Relaxed structures from a DFT study of F on O's site in amorphous InGaZnO4 of low density (4.75 g/cm³)

They can include metastable forms and reference structures, such as a clean host or a free molecule. Learned potentials proposed many of the starting structures, and made any amorphous part.

A periodic cell (1 F, 24 Ga, 24 In, 95 O and 24 Zn atoms, charge +1), relaxed in r2SCAN:
168
Lattice="13.9776 0 0 0 13.9776 0 0 0 13.9776" pbc="T T T"
In 5.873 4.063 0.006
O 2.121 1.388 0.177
In 0.576 4.384 0.205
O 13.245 10.238 0.211
O 13.224 0.353 0.346
Zn 3.95 0.596 0.305
O 12.795 3.059 0.279
O 10.513 12.642 0.272
O 2.349 5.717 0.503
O 10.705 5.324 0.72
O 10.216 9.583 0.842
Ga 8.877 5.546 0.944
O 8.782 7.386 0.943
Ga 10.654 7.732 0.937
O 7.539 11.476 1.074
In 8.269 9.439 1.244
In 11.608 11.034 1.169
In 5.222 7.44 1.363
Zn 10.867 3.583 1.506
O 6.264 9.183 1.522
Ga 12.88 1.706 1.618
In 0.816 12.122 1.638
Ga 2.028 7.004 1.744
O 3.353 8.31 1.655
O 0.294 7.653 1.86
O 4.23 11.428 1.864
O 4.681 0.709 1.997
O 5.765 3.642 2.042
Ga 5.988 11.002 2.01
Zn 1.865 1.333 2.223
O 0.287 4.686 2.227
O 1.379 10.237 2.219
O 12.847 12.392 2.281
O 2.881 2.971 2.509
Ga 3.151 10.007 2.464
O 2.056 13.456 2.48
O 11.366 7.242 2.559
O 8.629 4.87 2.659
Ga 4.645 2.381 2.815
O 11.541 2.357 2.763
O 0.148 1.79 2.893
Zn 3.858 13.174 2.984
In 13.114 6.195 3.102
O 5.519 6.415 3.135
O 12.007 9.98 3.122
Ga 1.785 4.193 3.309
Zn 6.779 4.72 3.276
O 2.33 6.093 3.337
Zn 0.062 9.267 3.317
F 8.786 9.69 3.41
O 6.181 10.97 3.865
Ga 12.606 11.589 3.918
Ga 3.977 6.027 4.171
O 3.515 9.851 4.233
In 9.955 5.044 4.267
In 11.188 8.445 4.296
O 12.049 4.9 4.41
O 5.12 2.158 4.542
In 13.012 2.66 4.521
O 13.278 7.737 4.638
Ga 7.577 10.256 4.747
O 0.068 10.833 4.695
O 11.245 12.454 4.72
O 0.806 3.794 4.802
O 3.528 4.435 4.935
O 4.109 13.103 4.862
O 9.905 6.95 5.037
Zn 6.265 7.105 5.102
O 6.601 5.144 5.194
In 4.582 11.211 5.375
O 9.099 3.694 5.564
O 4.405 7.095 5.565
Zn 3.264 8.547 5.605
O 7.27 8.662 5.599
Zn 4.91 0.628 5.696
Zn 5.161 3.691 5.651
O 8.297 11.654 5.656
Zn 11.83 13.899 5.663
O 13.284 1.002 5.859
Zn 10.175 11.406 5.865
O 10.428 9.475 6.006
Zn 1.974 4.474 6.107
O 6.802 0.507 6.198
O 11.848 3.125 6.39
Zn 12.299 4.968 6.455
Zn 0.391 10.455 6.452
Zn 9.99 2.418 6.649
In 8.971 7.981 6.576
O 1.619 8.679 6.56
In 13.906 7.506 6.7
Ga 7.338 12.823 6.721
In 7.671 4.429 6.899
O 0.253 5.491 6.97
O 4.003 9.822 7.023
O 5.883 11.738 7.01
O 10.649 0.632 7.135
O 5.864 3.502 7.499
O 13.089 9.209 7.514
O 8.431 6.193 7.593
O 4.479 1.279 7.654
O 10.621 11.758 7.712
In 12.573 1.685 7.825
O 2.608 4.422 7.908
O 1.371 11.077 7.959
In 6.779 1.45 8.066
O 11.646 5.858 8.06
Ga 2.507 9.537 8.114
O 8.502 2.793 8.187
Zn 3.984 3.171 8.231
In 11.186 9.793 8.203
Ga 9.911 13.341 8.343
O 8.095 13.488 8.276
Zn 4.881 11.04 8.358
Ga 0.9 4.54 8.536
O 9.874 8.2 8.509
O 0.227 2.815 8.669
Ga 9.946 6.333 8.662
O 13.404 0.12 9.016
O 11.262 2.763 9.235
O 2.641 13.639 9.34
Ga 4.119 0.74 9.399
O 1.521 8.632 9.39
Zn 0.014 9.872 9.404
Ga 2.116 11.919 9.473
O 3.532 10.721 9.558
In 1.112 1.173 9.672
Ga 9.522 3.238 9.692
In 12.092 4.585 9.822
O 12.248 10.533 9.821
O 5.891 0.81 9.934
O 0.044 5.399 9.895
O 3.126 2.243 9.961
O 9.86 5.063 9.977
O 10.53 13.459 10.039
In 12.479 12.6 10.14
O 0.674 11.602 10.525
Zn 2.002 8.123 11.135
O 8.871 2.408 11.2
Zn 9.623 0.5 11.388
Zn 0.957 5.527 11.56
O 2.713 6.459 11.615
O 1.142 1.024 11.697
O 11.821 4.224 11.871
In 6.375 0.775 11.969
O 11.361 1 12.235
In 2.855 2.355 12.164
O 12.661 12.434 12.204
O 1.421 3.849 12.409
O 0.905 9.05 12.364
O 8.118 13.708 12.428
O 4.361 0.726 12.464
In 0.269 11.05 12.504
Ga 11.591 2.701 12.843
O 4.184 3.891 12.791
Ga 8.523 3.054 12.947
Ga 3.498 5.605 13.027
Zn 11.828 5.725 13.065
O 13.809 6.091 13.136
O 6.853 2.345 13.206
Ga 0.89 0.274 13.317
Ga 11.809 13.577 13.324
O 11.641 7.621 13.404
O 7.897 4.708 13.632
O 1.322 12.483 13.616
O 5.155 6.141 13.802
In 13.637 8.165 13.782
O 10.03 2.715 13.898
Zn 8.589 12.68 13.952

A periodic cell (1 F, 24 Ga, 24 In, 95 O and 24 Zn atoms, charge +1), relaxed in HSE06:
168
Lattice="13.9776 0 0 0 13.9776 0 0 0 13.9776" pbc="T T T"
O 2.135 1.364 0.177
In 0.556 4.415 0.194
O 13.213 10.213 0.172
O 13.226 0.37 0.347
Zn 3.951 0.569 0.305
O 12.791 3.069 0.266
O 10.527 12.629 0.262
O 2.331 5.741 0.484
O 10.703 5.308 0.728
O 10.203 9.594 0.844
Ga 8.887 5.552 0.946
O 8.792 7.389 0.937
Ga 10.655 7.752 0.934
O 7.528 11.46 1.062
In 8.261 9.434 1.225
In 11.615 11.022 1.155
In 5.208 7.44 1.358
Zn 10.827 3.553 1.512
O 6.261 9.171 1.488
Ga 12.888 1.731 1.609
Ga 2.021 7.003 1.747
O 3.353 8.305 1.689
In 0.836 12.141 1.665
O 0.291 7.653 1.847
O 4.232 11.417 1.866
O 4.684 0.709 1.997
O 5.776 3.632 2.025
Ga 5.985 10.982 2.003
Zn 1.876 1.339 2.224
O 0.285 4.716 2.212
O 1.379 10.251 2.209
O 12.86 12.362 2.268
O 2.892 2.977 2.525
O 11.377 7.261 2.548
Ga 3.145 10.011 2.475
O 2.063 13.464 2.509
O 8.649 4.869 2.664
O 11.553 2.346 2.766
Ga 4.656 2.381 2.811
O 0.161 1.832 2.874
Zn 3.871 13.177 2.997
In 13.097 6.196 3.097
O 5.519 6.402 3.113
O 12.001 9.976 3.117
Ga 1.768 4.191 3.292
Zn 6.788 4.722 3.261
O 2.344 6.074 3.321
Zn 0.048 9.276 3.29
F 8.752 9.695 3.392
O 6.162 10.938 3.859
Ga 12.599 11.582 3.91
Ga 3.987 6.017 4.155
O 3.488 9.889 4.248
In 9.943 5.055 4.29
In 11.201 8.439 4.294
O 12.027 4.914 4.403
O 5.131 2.163 4.536
In 13.03 2.642 4.524
O 13.273 7.724 4.637
Ga 7.567 10.256 4.745
O 0.051 10.824 4.697
O 11.249 12.445 4.718
O 0.801 3.807 4.792
O 4.12 13.098 4.877
O 3.545 4.447 4.951
O 9.901 6.965 5.024
Zn 6.267 7.103 5.117
O 6.615 5.145 5.19
In 4.584 11.216 5.386
O 4.404 7.109 5.528
Zn 5.176 3.695 5.649
O 9.116 3.726 5.609
Zn 3.271 8.563 5.607
O 7.287 8.661 5.602
O 8.285 11.665 5.631
Zn 4.905 0.641 5.701
Zn 11.786 13.906 5.669
O 13.271 0.984 5.846
Zn 10.161 11.397 5.851
O 10.44 9.468 5.991
Zn 1.983 4.474 6.098
O 6.788 0.5 6.227
O 11.876 3.111 6.38
Zn 12.296 4.961 6.457
Zn 0.41 10.455 6.452
In 8.986 7.988 6.568
O 1.627 8.677 6.571
Zn 10.011 2.444 6.698
In 13.921 7.514 6.684
Ga 7.336 12.816 6.728
In 7.665 4.444 6.913
O 0.237 5.506 6.976
O 4.009 9.816 7.034
O 5.897 11.712 7.008
O 10.657 0.632 7.16
O 5.87 3.515 7.505
O 13.092 9.197 7.51
O 8.422 6.212 7.588
O 4.476 1.3 7.671
O 10.591 11.739 7.703
In 12.594 1.673 7.816
O 2.59 4.418 7.908
O 1.386 11.074 7.972
In 6.769 1.457 8.07
O 11.615 5.842 8.067
Ga 2.518 9.535 8.126
O 8.481 2.8 8.2
In 11.197 9.796 8.195
Zn 3.986 3.194 8.266
O 8.1 13.48 8.272
Zn 4.926 10.986 8.373
Ga 9.911 13.325 8.351
Ga 0.88 4.517 8.52
O 9.88 8.212 8.495
O 0.258 2.773 8.636
Ga 9.928 6.346 8.666
O 13.399 0.121 9.04
O 11.248 2.793 9.192
Ga 4.117 0.747 9.406
O 1.542 8.639 9.403
Zn 0.031 9.885 9.395
O 2.646 13.637 9.358
Ga 2.138 11.91 9.492
O 3.555 10.72 9.568
In 1.115 1.158 9.685
Ga 9.512 3.25 9.693
In 12.057 4.599 9.823
O 12.258 10.553 9.794
O 5.892 0.811 9.934
O 0.025 5.34 9.894
O 3.13 2.24 9.983
O 9.831 5.076 9.978
O 10.53 13.441 10.045
In 12.476 12.601 10.155
O 0.701 11.582 10.544
O 8.889 2.417 11.202
Zn 2.034 8.145 11.153
Zn 9.619 0.493 11.393
Zn 0.961 5.506 11.546
O 2.71 6.452 11.608
O 1.151 1.03 11.704
O 11.784 4.219 11.861
In 6.372 0.775 11.966
In 2.859 2.353 12.177
O 12.693 12.452 12.205
O 11.348 0.998 12.256
O 1.437 3.849 12.437
O 0.929 9.053 12.393
O 8.1 13.707 12.43
O 4.373 0.725 12.467
In 0.283 11.046 12.518
Ga 11.574 2.705 12.846
O 4.184 3.891 12.798
Ga 8.515 3.068 12.937
Ga 3.49 5.6 13.021
Zn 11.805 5.72 13.067
O 13.791 6.09 13.111
O 6.843 2.368 13.165
Ga 0.889 0.272 13.319
Ga 11.822 13.577 13.329
O 11.638 7.62 13.407
O 7.894 4.712 13.646
O 1.307 12.483 13.64
O 5.14 6.142 13.806
In 13.633 8.156 13.764
O 10.011 2.711 13.894
In 5.872 4.07 13.976
Zn 8.594 12.674 13.951

A periodic cell (1 F, 24 Ga, 24 In, 95 O and 24 Zn atoms, charge -1), relaxed in r2SCAN:
168
Lattice="13.9776 0 0 0 13.9776 0 0 0 13.9776" pbc="T T T"
In 5.884 4.061 0.038
O 1.976 1.46 0.232
O 13.205 10.181 0.182
O 10.508 12.588 0.237
O 12.857 3.063 0.331
In 0.698 4.343 0.341
O 7.465 11.224 0.316
O 13.124 0.35 0.376
Zn 3.617 0.29 0.465
O 2.428 5.709 0.559
O 10.759 5.288 0.767
Ga 8.938 5.545 0.952
O 8.855 7.377 1
Ga 10.731 7.737 1.044
O 10.268 9.573 0.993
In 8.28 9.43 1.164
In 11.671 11.04 1.213
In 5.276 7.418 1.412
Ga 5.953 11.078 1.436
O 6.284 9.202 1.538
Zn 10.732 3.542 1.614
O 4.155 11.287 1.607
Ga 12.876 1.71 1.657
O 3.406 8.285 1.663
O 4.894 0.66 1.828
In 0.984 12.236 1.762
Ga 2.176 6.909 1.915
O 5.923 3.478 2.028
O 0.433 7.63 1.987
O 1.388 10.272 2.131
O 2.489 13.53 2.21
Zn 1.913 1.396 2.329
O 12.96 12.37 2.333
O 0.521 4.718 2.374
Ga 3.162 9.968 2.448
O 2.995 2.981 2.529
O 8.806 4.747 2.648
Ga 4.743 2.247 2.735
O 11.439 7.196 2.652
O 11.573 2.362 2.819
O 6.409 12.173 2.842
O 0.142 1.599 2.947
O 5.741 6.227 2.973
Zn 4.407 13.105 2.961
Zn 6.938 4.614 3.238
In 13.221 6.173 3.177
O 12.089 9.945 3.16
F 8.558 10.22 3.24
Zn 0.143 9.296 3.303
Ga 2.107 4.274 3.502
O 2.717 6.104 3.477
Ga 12.632 11.562 3.968
Ga 7.232 11.233 4.135
In 10.04 5.071 4.331
O 3.211 9.855 4.275
O 12.146 4.852 4.442
Ga 4.612 5.87 4.413
In 11.279 8.418 4.4
O 4.86 1.868 4.504
In 13.116 2.648 4.554
O 13.329 7.694 4.733
O 0.146 10.851 4.702
O 11.244 12.406 4.746
O 6.048 10.034 4.781
O 0.964 3.698 4.857
O 4.127 12.925 4.858
O 3.595 4.449 5.091
O 6.309 4.768 5.076
O 9.999 6.938 5.158
O 9.055 3.689 5.508
O 4.699 7.297 5.529
Zn 3.168 8.363 5.489
O 8.133 12.081 5.471
Zn 6.288 8.332 5.621
In 4.406 11.057 5.555
Zn 5.09 3.3 5.672
Zn 9.913 11.411 5.727
Zn 11.774 13.886 5.677
Zn 4.714 0.468 5.844
O 13.257 0.97 5.886
O 10.35 9.536 5.914
Zn 2.018 4.514 6.213
O 6.618 0.591 6.337
O 11.836 3.109 6.396
In 8.649 8.007 6.442
Zn 0.43 10.347 6.435
Zn 12.344 4.926 6.481
Zn 9.958 2.454 6.642
O 1.627 8.523 6.605
In 7.537 4.422 6.78
In 13.84 7.424 6.819
Ga 7.187 12.904 6.827
O 0.301 5.42 7.027
O 10.621 0.655 7.142
O 4.024 9.653 7.148
O 5.718 11.877 7.225
O 8.473 6.054 7.507
O 13.054 9.205 7.472
O 5.814 3.397 7.562
O 10.352 11.745 7.606
O 4.221 1.243 7.671
In 12.556 1.684 7.846
O 2.631 4.466 8.044
O 11.774 5.957 8.024
In 11.077 9.811 8.024
O 1.415 10.984 7.95
In 6.781 1.499 8.192
O 8.506 2.833 8.171
Ga 2.475 9.39 8.153
Zn 3.918 3.123 8.29
O 9.809 8.195 8.329
Ga 9.857 13.352 8.322
O 8.044 13.573 8.335
Ga 9.996 6.361 8.474
Zn 4.829 10.952 8.502
Ga 0.907 4.491 8.62
O 0.257 2.763 8.674
O 13.385 0.094 9.022
O 11.293 2.829 9.23
Ga 4.048 0.68 9.423
O 1.397 8.549 9.411
Zn 13.886 9.836 9.368
Ga 2.082 11.8 9.518
O 2.603 13.528 9.455
Ga 9.541 3.337 9.636
In 1.094 1.122 9.719
O 3.463 10.567 9.673
O 12.141 10.567 9.663
In 12.082 4.657 9.876
O 9.941 5.154 9.889
O 5.803 0.819 9.992
O 3.073 2.174 10.046
O 0.059 5.372 9.972
O 10.517 13.48 10.01
In 12.446 12.579 10.139
O 0.605 11.491 10.533
O 8.947 2.52 11.171
Zn 1.964 8.105 11.162
Zn 9.621 0.61 11.309
O 2.712 6.45 11.648
O 1.067 1.022 11.736
Zn 0.969 5.487 11.652
O 11.818 4.246 11.925
In 6.249 0.744 12.072
O 11.348 1.036 12.241
O 12.659 12.44 12.198
In 2.85 2.309 12.265
O 8.105 13.789 12.313
O 1.426 3.818 12.484
O 0.976 9.055 12.453
O 4.261 0.636 12.625
In 0.279 11.049 12.569
O 4.188 3.882 12.821
Ga 11.615 2.727 12.914
Ga 8.542 3.08 12.926
O 6.851 2.408 13.098
Ga 3.54 5.617 13.056
Zn 11.912 5.706 13.178
O 13.882 6.057 13.262
Ga 11.764 13.578 13.298
Ga 0.773 0.32 13.36
O 11.733 7.609 13.523
O 7.928 4.717 13.662
O 1.272 12.54 13.666
Zn 8.641 12.583 13.67
O 5.205 6.151 13.787
O 10.023 2.706 13.93
In 13.75 8.134 13.894

A periodic cell (1 F, 24 Ga, 24 In, 95 O and 24 Zn atoms, charge -1), relaxed in HSE06:
168
Lattice="13.9776 0 0 0 13.9776 0 0 0 13.9776" pbc="T T T"
In 5.883 4.059 0.027
O 2.005 1.426 0.228
O 13.193 10.168 0.161
O 10.52 12.572 0.224
O 12.861 3.066 0.318
In 0.674 4.376 0.334
O 7.463 11.199 0.3
O 13.13 0.362 0.374
Zn 3.646 0.289 0.454
O 2.412 5.723 0.551
O 10.755 5.272 0.772
Ga 8.944 5.545 0.946
O 8.863 7.374 0.985
Ga 10.731 7.744 1.036
O 10.258 9.574 0.984
In 8.277 9.416 1.143
In 11.671 11.025 1.197
In 5.261 7.41 1.408
Ga 5.957 11.054 1.426
O 6.289 9.178 1.507
Zn 10.668 3.514 1.632
O 4.164 11.267 1.594
Ga 12.878 1.73 1.651
O 3.405 8.275 1.686
O 4.882 0.656 1.844
In 0.989 12.225 1.76
Ga 2.161 6.907 1.915
O 5.917 3.47 2.009
O 0.42 7.628 1.969
O 1.395 10.275 2.148
O 2.475 13.508 2.231
Zn 1.916 1.378 2.331
O 12.967 12.338 2.315
O 0.509 4.743 2.362
Ga 3.167 9.967 2.452
O 2.991 2.97 2.551
O 8.816 4.739 2.646
O 11.445 7.214 2.639
Ga 4.743 2.248 2.739
O 11.575 2.357 2.817
O 6.415 12.148 2.826
O 0.144 1.629 2.936
O 5.72 6.214 2.96
Zn 4.399 13.092 2.966
Zn 6.928 4.606 3.227
In 13.199 6.172 3.171
O 12.073 9.943 3.154
F 8.55 10.204 3.226
Zn 0.12 9.3 3.281
Ga 2.092 4.276 3.489
O 2.707 6.094 3.467
Ga 12.622 11.558 3.955
Ga 7.248 11.237 4.129
In 10.021 5.086 4.344
O 3.25 9.88 4.277
O 12.115 4.875 4.441
Ga 4.608 5.876 4.41
In 11.271 8.418 4.392
O 4.885 1.884 4.505
In 13.128 2.633 4.56
O 13.314 7.685 4.724
O 0.116 10.84 4.709
O 11.25 12.406 4.743
O 0.948 3.722 4.848
O 6.074 10.048 4.8
O 4.145 12.921 4.871
O 3.598 4.464 5.095
O 6.326 4.776 5.077
O 9.965 6.961 5.125
O 9.069 3.718 5.542
O 4.706 7.3 5.52
Zn 3.195 8.394 5.491
O 8.141 12.095 5.461
Zn 6.296 8.34 5.64
In 4.441 11.067 5.567
Zn 5.097 3.32 5.671
Zn 9.92 11.408 5.732
Zn 11.756 13.892 5.683
Zn 4.699 0.488 5.846
O 13.258 0.96 5.881
O 10.375 9.531 5.92
Zn 2.016 4.521 6.207
O 6.599 0.584 6.364
O 11.866 3.097 6.385
Zn 0.439 10.369 6.445
Zn 12.335 4.926 6.485
In 8.665 8.017 6.461
O 1.647 8.542 6.604
Zn 9.98 2.476 6.675
In 7.535 4.436 6.788
In 13.879 7.447 6.779
Ga 7.196 12.904 6.828
O 0.281 5.448 7.032
O 10.636 0.654 7.159
O 4.037 9.662 7.155
O 5.749 11.859 7.239
O 8.456 6.065 7.524
O 13.068 9.189 7.477
O 5.823 3.403 7.569
O 10.35 11.731 7.614
O 4.184 1.273 7.667
In 12.573 1.677 7.84
O 2.607 4.468 8.041
O 11.724 5.907 8.047
In 11.093 9.806 8.026
O 1.43 10.992 7.962
In 6.788 1.508 8.19
O 8.497 2.838 8.18
Ga 2.491 9.404 8.159
Zn 3.919 3.151 8.315
O 9.824 8.197 8.338
Ga 9.867 13.342 8.327
O 8.06 13.582 8.322
Ga 9.969 6.359 8.505
Zn 4.877 10.919 8.52
Ga 0.884 4.483 8.609
O 0.272 2.741 8.655
O 13.38 0.101 9.046
O 11.278 2.846 9.199
Ga 4.039 0.699 9.41
O 1.434 8.562 9.42
Zn 13.91 9.842 9.365
Ga 2.099 11.806 9.533
O 2.602 13.539 9.463
Ga 9.53 3.339 9.643
O 12.159 10.579 9.645
In 1.092 1.121 9.733
O 3.486 10.586 9.68
In 12.051 4.658 9.88
O 9.905 5.154 9.919
O 5.799 0.83 9.971
O 0.036 5.325 9.975
O 10.519 13.463 10.015
O 3.071 2.179 10.062
In 12.444 12.577 10.144
O 0.627 11.48 10.545
O 8.951 2.514 11.173
Zn 1.999 8.124 11.177
Zn 9.619 0.596 11.317
Zn 0.972 5.467 11.641
O 1.073 1.03 11.744
O 2.709 6.445 11.65
O 11.794 4.237 11.92
In 6.253 0.753 12.047
O 12.674 12.447 12.193
O 11.333 1.033 12.266
In 2.853 2.307 12.273
O 8.085 13.779 12.308
O 1.447 3.821 12.516
O 0.98 9.055 12.464
O 4.282 0.641 12.612
In 0.282 11.044 12.571
O 4.19 3.878 12.825
Ga 11.602 2.727 12.923
Ga 8.533 3.085 12.916
O 6.843 2.419 13.067
Ga 3.531 5.606 13.057
Zn 11.892 5.7 13.177
O 13.865 6.058 13.242
Ga 11.778 13.574 13.303
Ga 0.781 0.314 13.362
O 11.73 7.608 13.519
O 7.923 4.714 13.668
O 1.257 12.529 13.672
Zn 8.639 12.569 13.66
O 5.192 6.144 13.793
O 10.003 2.705 13.928
In 13.741 8.128 13.875

A periodic cell (24 Ga, 24 In, 96 O and 24 Zn atoms), relaxed in r2SCAN:
168
Lattice="13.9776 0 0 0 13.9776 0 0 0 13.9776" pbc="T T T"
In 5.868 4.029 0.031
O 2.012 1.448 0.194
O 13.157 0.382 0.311
O 12.809 3.089 0.312
In 0.68 4.342 0.323
O 13.481 10.279 0.338
O 10.551 12.651 0.283
Zn 3.667 0.329 0.42
O 2.438 5.662 0.534
O 10.747 5.358 0.7
O 10.335 9.637 0.695
Ga 10.739 7.791 0.836
Ga 8.922 5.604 0.914
O 8.873 7.437 0.879
O 7.591 11.457 0.971
In 11.721 11.059 1.166
In 5.34 7.426 1.324
In 8.434 9.489 1.415
Zn 10.862 3.624 1.511
O 3.443 8.264 1.544
Ga 12.851 1.698 1.626
In 0.973 11.954 1.594
O 6.382 9.162 1.655
O 4.783 0.607 1.928
Ga 2.197 6.891 1.861
O 0.48 7.643 1.918
O 4.298 11.348 1.888
Ga 6.083 11.024 1.955
O 5.736 3.597 2.072
O 2.296 13.448 2.108
O 13.028 12.423 2.248
Zn 1.813 1.324 2.263
O 0.45 4.767 2.342
O 2.884 2.915 2.537
O 11.437 7.347 2.491
Ga 3.369 9.853 2.523
O 1.605 10.236 2.549
O 8.693 4.877 2.623
Ga 4.643 2.252 2.767
O 11.545 2.409 2.777
O 0.093 1.667 2.935
Zn 3.968 13.145 3.03
In 13.148 6.27 3.112
O 12.139 10.05 3.104
Zn 6.872 4.672 3.23
O 5.747 6.546 3.158
O 2.756 6.019 3.392
O 9.118 9.78 3.381
Ga 1.989 4.235 3.463
Zn 0.128 9.272 3.454
O 6.392 11.214 3.778
Ga 12.7 11.678 3.894
In 10.894 8.664 4.079
O 4.173 9.4 4.152
In 9.957 5.137 4.284
O 12.043 4.979 4.408
Ga 4.443 5.748 4.433
O 4.805 1.808 4.516
In 13.016 2.714 4.517
Zn 5.897 8.056 4.509
Ga 7.906 10.511 4.527
O 13.34 7.784 4.613
O 11.32 12.53 4.68
O 0.811 3.804 4.833
O 0.116 10.938 4.751
O 9.786 7.072 4.928
O 4.023 12.832 4.897
O 6.176 4.708 5.017
O 3.457 4.311 5.073
In 4.855 11.033 5.34
O 8.994 3.814 5.541
O 7.208 9.047 5.485
O 8.429 11.897 5.61
Zn 11.813 0.011 5.658
Zn 4.988 3.233 5.697
O 4.656 7.07 5.654
Zn 3.322 8.363 5.684
Zn 4.746 0.374 5.814
O 13.274 1.084 5.898
Zn 10.279 11.498 5.88
O 10.391 9.548 6.012
Zn 1.899 4.463 6.215
O 6.661 0.519 6.253
O 11.774 3.181 6.361
In 8.786 8.081 6.449
Zn 12.264 5.014 6.46
O 1.659 8.682 6.502
Zn 0.322 10.517 6.497
In 13.908 7.54 6.627
Zn 9.907 2.543 6.664
Ga 7.367 12.883 6.722
In 7.42 4.49 6.752
O 0.195 5.526 7.027
O 4.036 9.795 6.998
O 5.974 11.713 7.031
O 10.603 0.713 7.114
O 8.297 6.226 7.421
O 5.745 3.439 7.543
O 13.092 9.215 7.513
O 4.355 1.229 7.679
O 10.698 11.831 7.738
In 12.508 1.751 7.837
O 1.391 11.092 7.934
O 2.534 4.466 8.019
O 11.543 5.909 8.03
In 6.715 1.466 8.117
O 8.404 2.863 8.138
Ga 2.513 9.558 8.072
In 11.133 9.768 8.136
Zn 3.889 3.178 8.322
Zn 4.884 11.055 8.329
Ga 9.912 13.403 8.329
O 8.094 13.565 8.283
O 9.726 8.229 8.394
Ga 9.799 6.362 8.524
Ga 0.814 4.58 8.613
O 0.175 2.838 8.699
O 13.326 0.143 9.024
O 11.177 2.858 9.194
O 1.53 8.636 9.35
Ga 4.057 0.724 9.441
Zn 13.951 9.82 9.4
O 2.57 13.638 9.399
O 3.531 10.739 9.524
Ga 2.088 11.908 9.471
Ga 9.421 3.308 9.64
In 1.04 1.18 9.7
In 11.96 4.694 9.827
O 12.191 10.479 9.788
O 9.731 5.142 9.902
O 5.823 0.808 9.993
O 3.082 2.236 10.007
O 13.93 5.436 9.968
O 10.497 13.487 10.042
In 12.415 12.556 10.092
O 0.623 11.554 10.482
Zn 1.984 8.08 11.091
O 8.861 2.47 11.179
Zn 9.588 0.566 11.362
Zn 0.924 5.474 11.62
O 2.688 6.43 11.623
O 1.102 1.012 11.712
O 11.775 4.263 11.872
In 6.286 0.736 12.065
O 11.344 1.041 12.211
In 2.846 2.317 12.231
O 12.616 12.395 12.175
O 0.899 9.037 12.321
O 8.104 13.737 12.416
O 1.418 3.818 12.463
In 0.258 11.044 12.472
O 4.287 0.657 12.591
O 4.204 3.872 12.771
Ga 11.604 2.734 12.857
Ga 8.527 3.077 12.941
Ga 3.523 5.587 13.02
Zn 11.934 5.734 13.101
O 6.862 2.352 13.195
Ga 0.822 0.287 13.337
O 13.891 6.048 13.252
Ga 11.783 13.59 13.269
O 11.808 7.658 13.368
O 1.322 12.493 13.563
O 7.9 4.713 13.666
O 5.201 6.114 13.779
O 10.035 2.737 13.901
In 13.801 8.14 13.868
Zn 8.638 12.669 13.897
